Relaxed structures from a DFT study of W (Im-3m); in biaxial tension in (100)

They can include metastable forms, forms that only their symmetry keeps from distorting, and reference structures, such as a clean host or a free molecule. Many lattices were held, and may come from another functional.

The crystal (W), relaxed in r2SCAN with the lattice free:
{"group": "Im-3m", "cell": {"a": 3.167}, "sites": [["W", "2a", 0, 0, 0]]}

The crystal (W), relaxed in r2SCAN with its biaxial tensile strain held at 0.8% and its other strains free:
{"group": "I4/mmm", "cell": {"a": 3.192, "c": 3.149}, "sites": [["W", "2a", 0, 0, 0]]}

The crystal (W), relaxed in r2SCAN with its biaxial tensile strain held at 2% and its other strains free:
{"group": "I4/mmm", "cell": {"a": 3.23, "c": 3.124}, "sites": [["W", "2a", 0, 0, 0]]}

The crystal (W), relaxed in r2SCAN with its biaxial tensile strain held at 4% and its other strains free:
{"group": "I4/mmm", "cell": {"a": 3.294, "c": 3.083}, "sites": [["W", "2a", 0, 0, 0]]}

The crystal (W), relaxed in r2SCAN with its biaxial tensile strain held at 6% and its other strains free:
{"group": "I4/mmm", "cell": {"a": 3.357, "c": 3.042}, "sites": [["W", "2a", 0, 0, 0]]}

The crystal (W), relaxed in r2SCAN with its biaxial tensile strain held at 8% and its other strains free:
{"group": "I4/mmm", "cell": {"a": 3.42, "c": 2.993}, "sites": [["W", "2a", 0, 0, 0]]}

The crystal (W), relaxed in r2SCAN with its biaxial tensile strain held at 10% and its other strains free:
{"group": "I4/mmm", "cell": {"a": 3.484, "c": 2.897}, "sites": [["W", "2a", 0, 0, 0]]}

The crystal (W), relaxed in r2SCAN with its biaxial tensile strain held at 9.5% and its other strains free:
{"group": "I4/mmm", "cell": {"a": 3.468, "c": 2.939}, "sites": [["W", "2a", 0, 0, 0]]}

The crystal (W), relaxed in r2SCAN with its biaxial tensile strain held at 9% and its other strains free:
{"group": "I4/mmm", "cell": {"a": 3.452, "c": 2.961}, "sites": [["W", "2a", 0, 0, 0]]}

The crystal (W), relaxed in PBEsol with the lattice free:
{"group": "Im-3m", "cell": {"a": 3.154}, "sites": [["W", "2a", 0, 0, 0]]}

The crystal (W), relaxed in PBEsol with its biaxial tensile strain held at 0.8% and its other strains free:
{"group": "I4/mmm", "cell": {"a": 3.179, "c": 3.135}, "sites": [["W", "2a", 0, 0, 0]]}

The crystal (W), relaxed in PBEsol with its biaxial tensile strain held at 2% and its other strains free:
{"group": "I4/mmm", "cell": {"a": 3.217, "c": 3.107}, "sites": [["W", "2a", 0, 0, 0]]}

The crystal (W), relaxed in PBEsol with its biaxial tensile strain held at 4% and its other strains free:
{"group": "I4/mmm", "cell": {"a": 3.28, "c": 3.064}, "sites": [["W", "2a", 0, 0, 0]]}

The crystal (W), relaxed in PBEsol with its biaxial tensile strain held at 6% and its other strains free:
{"group": "I4/mmm", "cell": {"a": 3.343, "c": 3.02}, "sites": [["W", "2a", 0, 0, 0]]}

The crystal (W), relaxed in PBEsol with its biaxial tensile strain held at 8% and its other strains free:
{"group": "I4/mmm", "cell": {"a": 3.406, "c": 2.97}, "sites": [["W", "2a", 0, 0, 0]]}

The crystal (W), relaxed in PBEsol with its biaxial tensile strain held at 10% and its other strains free:
{"group": "I4/mmm", "cell": {"a": 3.469, "c": 2.859}, "sites": [["W", "2a", 0, 0, 0]]}

The crystal (W), relaxed in PBEsol with its biaxial tensile strain held at 9% and its other strains free:
{"group": "I4/mmm", "cell": {"a": 3.437, "c": 2.931}, "sites": [["W", "2a", 0, 0, 0]]}

The crystal (W), relaxed in PBEsol with its biaxial tensile strain held at 9.5% and its other strains free:
{"group": "I4/mmm", "cell": {"a": 3.453, "c": 2.902}, "sites": [["W", "2a", 0, 0, 0]]}

The crystal (W), relaxed in PBEsol with its biaxial tensile strain held at 8.6% and its other strains free:
{"group": "I4/mmm", "cell": {"a": 3.425, "c": 2.949}, "sites": [["W", "2a", 0, 0, 0]]}

The crystal (W), relaxed in RPBE with the lattice free:
{"group": "Im-3m", "cell": {"a": 3.196}, "sites": [["W", "2a", 0, 0, 0]]}

The crystal (W), relaxed in RPBE with its biaxial tensile strain held at 0.8% and its other strains free:
{"group": "I4/mmm", "cell": {"a": 3.221, "c": 3.177}, "sites": [["W", "2a", 0, 0, 0]]}

The crystal (W), relaxed in RPBE with its biaxial tensile strain held at 2% and its other strains free:
{"group": "I4/mmm", "cell": {"a": 3.26, "c": 3.15}, "sites": [["W", "2a", 0, 0, 0]]}

The crystal (W), relaxed in RPBE with its biaxial tensile strain held at 4% and its other strains free:
{"group": "I4/mmm", "cell": {"a": 3.324, "c": 3.106}, "sites": [["W", "2a", 0, 0, 0]]}

The crystal (W), relaxed in RPBE with its biaxial tensile strain held at 6% and its other strains free:
{"group": "I4/mmm", "cell": {"a": 3.387, "c": 3.063}, "sites": [["W", "2a", 0, 0, 0]]}

The crystal (W), relaxed in RPBE with its biaxial tensile strain held at 8% and its other strains free:
{"group": "I4/mmm", "cell": {"a": 3.451, "c": 3.012}, "sites": [["W", "2a", 0, 0, 0]]}

The crystal (W), relaxed in RPBE with its biaxial tensile strain held at 10% and its other strains free:
{"group": "I4/mmm", "cell": {"a": 3.515, "c": 2.906}, "sites": [["W", "2a", 0, 0, 0]]}

The crystal (W), relaxed in RPBE with its biaxial tensile strain held at 9.5% and its other strains free:
{"group": "I4/mmm", "cell": {"a": 3.499, "c": 2.95}, "sites": [["W", "2a", 0, 0, 0]]}

The crystal (W), relaxed in RPBE with its biaxial tensile strain held at 8.71% and its other strains free:
{"group": "I4/mmm", "cell": {"a": 3.474, "c": 2.988}, "sites": [["W", "2a", 0, 0, 0]]}

The crystal (W), relaxed in RPBE with its biaxial tensile strain held at 9% and its other strains free:
{"group": "I4/mmm", "cell": {"a": 3.483, "c": 2.976}, "sites": [["W", "2a", 0, 0, 0]]}
